Relaxed point defects in Nb2Si (P6222)

Each is one defect in a periodic cell, named by the atoms that it adds and removes. Nearby atoms may have rearranged, and its site needn't be the most stable one. Unless it was free, the lattice is the bulk crystal's, which may come from another functional.

One Nb vacancy (Nb47Si24), relaxed in PBEsol:
71
Lattice="-10.0636 0 0 5.0318 -8.7153 0 0 0 13.1303" pbc="T T T"
Nb 0 -7.179 0
Nb -2.475 -2.921 0.014
Nb -5.032 -1.487 0
Nb 0 -1.433 0
Nb -2.627 -5.875 0.067
Nb -0.002 -4.366 1.404
Nb -5.001 -4.342 1.401
Nb -7.513 -0.004 1.389
Nb -2.496 -0.005 1.405
Si -4.987 -8.681 2.13
Si -6.227 -6.533 2.12
Si 0.022 -8.714 2.169
Si -1.251 -6.541 2.199
Si -2.505 -4.355 2.215
Si 2.524 -4.379 2.163
Si -8.8 -2.18 2.181
Si -3.752 -2.171 2.184
Nb -3.744 -6.526 3.046
Nb 1.28 -6.548 2.973
Nb -6.281 -2.183 2.957
Nb -1.236 -2.17 2.992
Nb 3.761 -7.99 4.325
Nb -1.27 -8 4.364
Nb -6.285 -5.107 4.376
Nb -1.223 -5.103 4.387
Nb -3.801 -3.614 4.375
Nb 1.253 -3.625 4.376
Nb -8.795 -0.745 4.381
Nb -3.751 -0.733 4.377
Nb -3.768 -6.529 5.785
Nb 1.257 -6.531 5.783
Nb -6.292 -2.179 5.775
Nb -1.254 -2.174 5.783
Si -5.032 -8.703 6.565
Si -2.517 -8.71 6.571
Si 2.517 -8.71 6.559
Si -7.548 -4.352 6.571
Si -5.032 -4.355 6.565
Si -2.515 -4.352 6.559
Si 0 -4.349 6.565
Si -5.032 0.001 6.565
Nb -1.257 -6.531 7.347
Nb 3.768 -6.529 7.345
Nb 1.254 -2.174 7.348
Nb -3.771 -2.179 7.355
Nb 1.223 -5.103 8.744
Nb -1.269 -0.745 8.749
Nb -3.761 -7.99 8.806
Nb 1.27 -8 8.766
Nb -3.779 -5.107 8.754
Nb -6.263 -3.614 8.756
Nb -1.253 -3.625 8.755
Nb -6.313 -0.733 8.754
Nb 3.744 -6.526 10.084
Nb 1.236 -2.17 10.138
Nb -1.28 -6.548 10.157
Nb -3.782 -2.183 10.173
Si 1.251 -6.541 10.931
Si 2.505 -4.355 10.915
Si -6.312 -2.171 10.946
Si -1.263 -2.18 10.949
Si -0.022 -8.714 10.962
Si 4.987 -8.681 11
Si -3.837 -6.533 11.01
Si -2.524 -4.379 10.967
Nb 0.002 -4.366 11.727
Nb -5.062 -4.342 11.73
Nb -7.568 -0.005 11.725
Nb -2.55 -0.004 11.741
Nb 2.627 -5.875 13.064
Nb -7.589 -2.921 13.116

One Si vacancy (Nb48Si23), relaxed in PBEsol:
71
Lattice="-10.0636 0 0 5.0318 -8.7153 0 0 0 13.1303" pbc="T T T"
Nb 0 -7.252 0.006
Nb -2.516 -5.835 0
Nb 2.516 -5.827 0
Nb -7.548 -2.88 0
Nb -2.516 -2.889 0
Nb 0 -1.463 0.006
Nb -5.032 -4.358 1.404
Nb 0 -4.358 1.41
Nb -7.548 0 1.412
Nb -2.516 0 1.41
Si -5.02 -8.711 2.213
Si -1.261 -6.541 2.199
Si 3.775 -6.538 2.184
Si -2.514 -4.356 2.192
Si 2.514 -4.359 2.192
Si -8.803 -2.174 2.199
Si -3.775 -2.177 2.184
Si -5.044 -0.004 2.213
Nb -3.777 -6.522 2.997
Nb 1.26 -6.541 2.983
Nb -6.287 -2.193 2.997
Nb -1.26 -2.174 2.983
Nb -1.309 -7.976 4.415
Nb 3.752 -7.973 4.384
Nb -6.273 -5.102 4.373
Nb -1.233 -5.094 4.383
Nb -3.79 -3.613 4.373
Nb 1.233 -3.621 4.383
Nb -8.755 -0.74 4.415
Nb -3.752 -0.743 4.384
Nb -3.721 -6.593 5.802
Nb 1.256 -6.532 5.785
Nb -1.256 -2.183 5.785
Nb -6.342 -2.123 5.802
Si -5.032 -4.358 6.543
Si -2.516 -4.367 6.565
Si 0 -4.358 6.588
Si -7.548 -4.349 6.565
Si -10.024 0 6.565
Si -5.072 0 6.565
Si -2.516 0 6.565
Nb -1.311 -6.593 7.328
Nb -6.288 -6.532 7.345
Nb -3.776 -2.183 7.345
Nb -8.753 -2.123 7.328
Nb -3.723 -7.976 8.715
Nb 1.28 -7.973 8.746
Nb -3.799 -5.094 8.748
Nb -6.265 -3.621 8.748
Nb -6.341 -0.74 8.715
Nb -1.28 -0.743 8.746
Nb 1.242 -5.102 8.757
Nb -1.242 -3.613 8.757
Nb -1.255 -6.522 10.134
Nb 3.772 -6.541 10.147
Nb -3.772 -2.174 10.147
Nb 1.255 -2.193 10.134
Si -0.012 -8.711 10.918
Si -3.771 -6.541 10.932
Si 1.257 -6.538 10.946
Si -2.517 -4.356 10.938
Si 2.517 -4.359 10.938
Si -6.293 -2.174 10.932
Si -1.257 -2.177 10.946
Si -10.052 -0.004 10.918
Nb -5.032 -4.358 11.721
Nb 0 -4.358 11.726
Nb -7.548 0 11.719
Nb -2.516 0 11.721
Nb -5.032 -7.252 13.124
Nb -5.032 -1.463 13.124
